Relaxed structures: BaPbHf2O6

In BaPbHf2O6, one O atom in 18 (site 1 of 3) was replaced by N, F or S. All runs used one cell of 30 atoms, in which the atoms and the lattice relaxed.

BaPbHf2O6 (Imm2), relaxed in PBEsol:
{"group": "Imm2", "cell": {"a": 5.853, "b": 8.256, "c": 5.91}, "sites": [["Ba", "2a", 0, 0, 0.9991], ["Hf", "4d", 0, 0.2469, 0.5031], ["O", "2a", 0, 0, 0.5466], ["O", "2b", 0, 0.5, 0.5137], ["O", "8e", 0.2428, 0.2685, 0.771], ["Pb", "2b", 0, 0.5, 0.9425]]}

N substituting for O (site 1 of 3) in BaPbHf2O6 (Imm2), 1 in 18, spin-polarized, relaxed in PBEsol:
{"group": "Imm2", "cell": {"a": 8.342, "b": 17.528, "c": 5.901}, "sites": [["Ba", "2a", 0, 0, 0.9958], ["Ba", "4d", 0, 0.3312, 0.999], ["Hf", "4c", 0.2472, 0.5, 0.0026], ["Hf", "8e", 0.2456, 0.3325, 0.503], ["N", "2a", 0, 0, 0.5324], ["O", "2b", 0, 0.5, 0.0264], ["O", "4d", 0, 0.165, 0.0253], ["O", "4d", 0, 0.3358, 0.536], ["O", "8e", 0.2355, 0.4192, 0.2717], ["O", "8e", 0.2377, 0.0861, 0.2716], ["O", "8e", 0.2393, 0.2479, 0.2692], ["Pb", "2b", 0, 0.5, 0.4444], ["Pb", "4d", 0, 0.1578, 0.4441]]}

F substituting for O (site 1 of 3) in BaPbHf2O6 (Imm2), 1 in 18, relaxed in PBEsol:
{"group": "Imm2", "cell": {"a": 8.328, "b": 17.574, "c": 5.857}, "sites": [["Ba", "2a", 0, 0, 0.005], ["Ba", "4d", 0, 0.3284, 0.003], ["F", "2a", 0, 0, 0.5343], ["Hf", "4c", 0.2386, 0.5, 0.0066], ["Hf", "8e", 0.25, 0.1656, 0.0045], ["O", "2b", 0, 0.5, 0.9852], ["O", "4d", 0, 0.1707, 0.0167], ["O", "4d", 0, 0.3424, 0.5323], ["O", "8e", 0.2212, 0.0841, 0.2696], ["O", "8e", 0.2395, 0.2471, 0.2723], ["O", "8e", 0.2467, 0.0828, 0.7579], ["Pb", "2b", 0, 0.5, 0.4969], ["Pb", "4d", 0, 0.1676, 0.4597]]}

S substituting for O (site 1 of 3) in BaPbHf2O6 (Imm2), 1 in 18, relaxed in PBEsol:
30
Lattice="-0.0034 -0.0002 -5.838 0.0003 8.5225 0.0002 8.8059 -4.2609 2.9239" pbc="T T T"
O 1.471 1.962 -4.437
O 1.47 6.559 -4.438
Hf 5.896 -2.1 -2.973
Pb 8.599 0.001 -2.967
Hf 5.897 2.102 -2.973
Hf 0.038 2.338 -2.977
O 0.485 4.261 -2.964
Ba 3.084 4.262 -2.963
O 6.097 4.26 -2.954
Hf 0.039 6.184 -2.977
O 5.473 -0.001 -2.949
Pb 2.942 0.006 -2.718
O 7.386 -1.692 -1.552
O 7.385 1.691 -1.551
O 1.523 1.948 -1.568
O 1.524 6.573 -1.569
O 4.426 2.279 -1.516
O 4.429 6.239 -1.513
O 3.085 0 -0.196
O 2.806 4.261 -0.066
Pb 5.444 4.263 -0.091
Ba 0.093 0.001 -0.025
Ba 5.764 0.001 -0.04
Hf 2.891 2.139 -0.034
S 8.175 4.261 -0.015
Hf 2.891 6.386 -0.035
O 4.461 2.285 1.357
O 4.462 6.235 1.357
O 7.404 -1.669 1.465
O 7.404 1.669 1.465
